Relaxed structures: Pm-3m YPd3(100) on Im-3m W(100)

5 cells of YPd3(100) on 8 of W(100), with [02-1] along [01-1]; the film is strained by −2.1% and −2.1% in the plane and +2.2% along its normal. The learned potential PET-MAD placed the film on the substrate, for up to three pairs of terminations. DFT then relaxed up to 6 Å on each side of the interface, with the rest of the substrate held and the rest of the film rigid, and the same atoms of each slab alone.

The interface (45 Pd, 64 W and 15 Y atoms), relaxed in r2SCAN+rVV10:
124
Lattice="6.3177 6.3177 0 -6.3177 6.3177 0 0 0 38.4" pbc="T T F"
W -1.573 1.579 7.506
W -4.732 4.738 7.506
W -1.573 4.738 7.506
W 1.586 4.738 7.506
W -4.732 7.897 7.506
W -1.573 7.897 7.506
W 1.586 7.897 7.506
W -1.573 11.055 7.506
W -3.156 3.159 8.901
W 0.002 3.159 8.901
W -6.315 6.318 8.901
W -3.156 6.318 8.901
W 0.002 6.318 8.901
W 3.161 6.318 8.901
W -3.156 9.477 8.901
W 0.002 9.477 8.901
W -1.579 1.579 10.552
W 1.58 1.579 10.552
W -4.738 4.738 10.552
W -1.579 4.738 10.552
W 1.58 4.738 10.552
W 4.739 4.738 10.552
W -1.579 7.897 10.552
W 1.58 7.897 10.552
W 0 0 12.095
W -3.159 3.159 12.095
W 0 3.159 12.095
W 3.159 3.159 12.095
W -3.159 6.318 12.095
W 0 6.318 12.095
W 3.159 6.318 12.095
W 0 9.476 12.095
W -1.57 1.571 13.699
W 1.587 1.589 13.699
W -4.73 4.729 13.696
W -1.588 4.729 13.699
W 1.57 4.746 13.699
W 4.747 4.747 13.697
W -1.589 7.906 13.697
W 1.57 7.888 13.696
W -0.001 3.158 15.239
W -0.002 9.475 15.23
W 3.156 3.204 15.262
W -6.273 6.321 15.262
W -3.159 6.317 15.262
W -0.047 6.315 15.259
W 3.158 6.319 15.262
W 3.161 9.431 15.259
W 1.52 7.845 16.844
W -1.633 7.953 16.848
W 1.631 10.996 16.841
W -1.523 11.109 16.845
W -1.631 4.689 16.856
W 1.529 4.789 16.852
W 4.784 7.846 16.86
W -4.689 7.945 16.856
W 0.006 3.162 18.316
W -0.002 9.48 18.32
W 3.181 3.533 18.414
W -5.946 6.288 18.413
W -0.357 6.339 18.405
W 3.13 9.121 18.404
W -3.17 6.314 18.476
W 3.153 6.308 18.475
Pd -1.089 1.448 20.041
Pd 1.17 7.798 20.022
Pd -1.683 8.299 20.015
Pd 1.672 10.633 20.036
Pd -1.163 11.153 20.031
Pd 1.707 2.09 20.063
Pd -1.716 4.235 20.056
Pd 1.054 4.87 20.079
Pd -3.173 6.314 20.938
Pd 3.154 6.303 20.936
Pd -0.016 3.152 22.243
Y -0.012 9.468 22.38
Y 2.542 4.203 22.518
Y -1.067 5.708 22.515
Y -5.282 6.914 22.508
Y 3.747 8.418 22.505
Pd -3.833 4.454 22.667
Pd 5.005 5.646 22.668
Pd 1.289 6.97 22.657
Pd -2.508 8.171 22.659
Pd -0.678 1.296 24.594
Pd 1.842 2.485 24.595
Pd -1.869 3.815 24.595
Pd 0.651 5.007 24.596
Pd -3.171 6.312 24.605
Pd 3.145 6.311 24.605
Pd -0.617 7.581 24.619
Pd 1.876 8.863 24.618
Pd -1.901 10.072 24.622
Pd 0.593 11.357 24.621
Pd -0.013 3.152 26.694
Pd -3.804 4.415 26.694
Y 2.515 4.414 26.686
Y -1.276 5.677 26.686
Pd 5.041 5.679 26.694
Y -5.067 6.941 26.686
Pd 1.25 6.943 26.694
Pd -2.54 8.206 26.694
Y 3.778 8.204 26.686
Y -0.013 9.468 26.686
Pd -0.646 1.256 28.796
Pd 1.881 2.518 28.797
Pd -1.909 3.782 28.797
Pd 0.617 5.046 28.796
Pd -3.173 6.31 28.796
Pd 3.145 6.309 28.797
Pd -0.646 7.572 28.797
Pd 1.881 8.837 28.796
Pd -1.91 10.1 28.796
Pd 0.618 11.363 28.797
Pd -0.015 3.152 30.694
Pd -3.806 4.415 30.694
Pd 5.039 5.679 30.694
Pd 1.249 6.942 30.694
Pd -2.542 8.206 30.694
Y 2.511 4.419 30.963
Y -1.279 5.682 30.963
Y -5.07 6.946 30.963
Y 3.775 8.21 30.963
Y -0.016 9.473 30.963

The strained slab of Pm-3m YPd3(100) alone (45 Pd and 15 Y atoms), relaxed in r2SCAN+rVV10:
60
Lattice="6.3177 6.3177 0 -6.3177 6.3177 0 0 0 24" pbc="T T F"
Pd -0.65 1.252 6.766
Pd 1.877 2.516 6.766
Pd -1.913 3.779 6.766
Pd 0.614 5.043 6.766
Pd -3.177 6.306 6.766
Pd 3.141 6.306 6.766
Pd -0.65 7.57 6.766
Pd 1.877 8.833 6.766
Pd -1.913 10.097 6.766
Pd 0.614 11.36 6.766
Pd -0.018 3.147 8.809
Pd -3.808 4.41 8.809
Y 2.51 4.41 8.786
Y -1.281 5.674 8.786
Pd 5.037 5.674 8.809
Y -5.072 6.937 8.786
Pd 1.246 6.938 8.809
Pd -2.545 8.201 8.809
Y 3.773 8.201 8.786
Y -0.018 9.464 8.786
Pd -0.649 1.251 10.885
Pd 1.878 2.515 10.885
Pd -1.913 3.778 10.885
Pd 0.615 5.042 10.885
Pd -3.176 6.305 10.885
Pd 3.141 6.305 10.885
Pd -0.649 7.569 10.885
Pd 1.878 8.832 10.885
Pd -1.912 10.096 10.885
Pd 0.614 11.359 10.885
Y 2.511 4.409 12.943
Y -1.28 5.672 12.943
Y -5.071 6.936 12.943
Y 3.774 8.199 12.943
Y -0.017 9.463 12.943
Pd -0.017 3.147 12.951
Pd -3.808 4.41 12.951
Pd 5.037 5.674 12.951
Pd 1.246 6.937 12.951
Pd -2.544 8.201 12.951
Pd -0.65 1.25 15.053
Pd 1.877 2.513 15.054
Pd -1.913 3.777 15.054
Pd 0.613 5.041 15.053
Pd -3.177 6.305 15.053
Pd 3.141 6.304 15.054
Pd -0.65 7.567 15.054
Pd 1.877 8.832 15.053
Pd -1.914 10.095 15.053
Pd 0.614 11.358 15.054
Pd -0.019 3.147 16.951
Pd -3.81 4.41 16.951
Pd 5.035 5.674 16.951
Pd 1.245 6.937 16.951
Pd -2.546 8.201 16.951
Y 2.507 4.414 17.22
Y -1.283 5.677 17.22
Y -5.074 6.941 17.22
Y 3.771 8.204 17.22
Y -0.02 9.468 17.22

The interface (45 Pd, 64 W and 15 Y atoms), relaxed in r2SCAN+rVV10:
124
Lattice="6.3177 6.3177 0 -6.3177 6.3177 0 0 0 38.4" pbc="T T F"
W -1.573 1.579 7.376
W -4.732 4.738 7.376
W -1.573 4.738 7.376
W 1.586 4.738 7.376
W -4.732 7.897 7.376
W -1.573 7.897 7.376
W 1.586 7.897 7.376
W -1.573 11.055 7.376
W -3.156 3.159 8.771
W 0.002 3.159 8.771
W -6.315 6.318 8.771
W -3.156 6.318 8.771
W 0.002 6.318 8.771
W 3.161 6.318 8.771
W -3.156 9.477 8.771
W 0.002 9.477 8.771
W -1.579 1.579 10.421
W 1.58 1.579 10.421
W -4.738 4.738 10.421
W -1.579 4.738 10.421
W 1.58 4.738 10.421
W 4.739 4.738 10.421
W -1.579 7.897 10.421
W 1.58 7.897 10.421
W 0 0 11.965
W -3.159 3.159 11.965
W 0 3.159 11.965
W 3.159 3.159 11.965
W -3.159 6.318 11.965
W 0 6.318 11.965
W 3.159 6.318 11.965
W 0 9.476 11.965
W 1.579 1.579 13.571
W -4.736 4.749 13.564
W -1.58 4.738 13.577
W 1.577 4.728 13.564
W 4.738 4.738 13.564
W -1.57 7.894 13.565
W 1.579 7.897 13.571
W 4.728 7.9 13.563
W -3.16 3.179 15.111
W -0.021 3.158 15.11
W -3.138 6.319 15.112
W 0.001 6.296 15.111
W 3.137 6.29 15.128
W 6.29 6.338 15.128
W -3.132 9.456 15.13
W 0.02 9.503 15.13
W 1.577 1.58 16.715
W 1.561 4.659 16.705
W -4.719 4.818 16.701
W -1.5 7.877 16.707
W 1.578 7.897 16.713
W 4.659 7.914 16.699
W -1.58 11.053 16.741
W -1.58 4.739 16.839
W 0.083 2.998 18.247
W 0.165 6.404 18.249
W 2.924 6.027 18.271
W -3.266 6.479 18.254
W 6.016 6.558 18.273
W -2.864 9.236 18.272
W 2.997 9.371 18.254
W 0.244 9.781 18.274
Pd 4.723 4.742 20.304
Y -1.598 4.738 20.523
Pd -0.288 2.156 20.732
Pd 0.981 6.052 20.741
Pd -2.914 7.32 20.741
Pd 2.135 9.744 20.733
Y 2.116 3.571 20.779
Y -5.314 5.91 20.795
Y 3.544 7.339 20.796
Y -0.435 8.451 20.778
Pd 1.558 1.583 22.785
Pd -2.217 2.876 22.756
Pd 0.264 4.12 22.754
Pd -3.463 5.356 22.757
Pd 2.863 5.385 22.767
Pd -0.982 6.603 22.755
Pd 5.366 6.594 22.768
Pd 1.557 7.9 22.785
Pd -2.247 9.203 22.763
Pd 0.254 10.407 22.764
Pd -0.337 2.207 24.833
Pd 0.932 6.002 24.832
Pd -2.863 7.271 24.832
Pd 2.186 9.793 24.833
Y 2.182 3.481 24.88
Y -1.599 4.739 24.893
Pd 4.718 4.739 24.857
Y -5.381 5.997 24.879
Y 3.459 7.276 24.88
Y -0.342 8.52 24.879
Pd 1.559 1.58 26.925
Pd -2.232 2.844 26.925
Pd 0.295 4.107 26.926
Pd -3.495 5.371 26.926
Pd 2.822 5.371 26.925
Pd -0.968 6.634 26.925
Pd 5.349 6.634 26.926
Pd 1.559 7.898 26.926
Pd -2.232 9.161 26.926
Pd 0.295 10.425 26.925
Pd -0.336 2.215 29.005
Y 2.191 3.477 29.033
Y -1.6 4.74 29.033
Pd 4.718 4.742 29.005
Y -5.39 6.004 29.033
Pd 0.927 6.005 29.005
Pd -2.863 7.269 29.005
Y 3.455 7.268 29.033
Y -0.336 8.531 29.033
Pd 2.191 9.796 29.005
Pd 1.558 1.583 31.034
Pd -2.233 2.847 31.034
Pd 0.294 4.111 31.034
Pd -3.496 5.374 31.034
Pd 2.821 5.374 31.034
Pd -0.969 6.637 31.034
Pd 5.348 6.638 31.034
Pd 1.558 7.901 31.034
Pd -2.233 9.165 31.034
Pd 0.294 10.428 31.034

The strained slab of Pm-3m YPd3(100) alone (45 Pd and 15 Y atoms), relaxed in r2SCAN+rVV10:
60
Lattice="6.3177 6.3177 0 -6.3177 6.3177 0 0 0 24" pbc="T T F"
Y 2.142 3.49 6.854
Y -1.649 4.754 6.854
Y -5.44 6.017 6.854
Y 3.405 7.281 6.854
Y -0.386 8.544 6.854
Pd -0.386 2.226 7.032
Pd 4.669 4.753 7.032
Pd 0.878 6.017 7.032
Pd -2.913 7.28 7.032
Pd 2.141 9.807 7.032
Pd 1.51 1.595 8.951
Pd -2.281 2.858 8.951
Pd 0.246 4.121 8.951
Pd -3.545 5.385 8.951
Pd 2.773 5.385 8.951
Pd -1.017 6.649 8.951
Pd 5.3 6.649 8.951
Pd 1.51 7.912 8.951
Pd -2.281 9.176 8.951
Pd 0.246 10.439 8.951
Pd -0.385 2.226 11.033
Pd 4.669 4.753 11.033
Pd 0.878 6.016 11.033
Pd -2.912 7.28 11.033
Pd 2.142 9.807 11.033
Y 2.142 3.49 11.058
Y -1.649 4.753 11.058
Y -5.439 6.017 11.058
Y 3.405 7.28 11.058
Y -0.385 8.544 11.058
Pd 1.51 1.594 13.111
Pd -2.28 2.857 13.111
Pd 0.247 4.121 13.111
Pd -3.544 5.384 13.111
Pd 2.774 5.384 13.111
Pd -1.017 6.648 13.111
Pd 5.301 6.648 13.111
Pd 1.51 7.911 13.111
Pd -2.281 9.175 13.111
Pd 0.247 10.438 13.111
Pd -0.385 2.228 15.19
Y 2.142 3.49 15.218
Y -1.648 4.754 15.218
Pd 4.669 4.755 15.19
Y -5.439 6.017 15.218
Pd 0.879 6.019 15.19
Pd -2.912 7.282 15.19
Y 3.406 7.281 15.218
Y -0.385 8.545 15.218
Pd 2.142 9.81 15.19
Pd 1.509 1.597 17.219
Pd -2.282 2.86 17.219
Pd 0.246 4.124 17.219
Pd -3.545 5.388 17.219
Pd 2.773 5.387 17.219
Pd -1.018 6.651 17.219
Pd 5.3 6.651 17.219
Pd 1.509 7.915 17.219
Pd -2.282 9.178 17.219
Pd 0.245 10.441 17.219
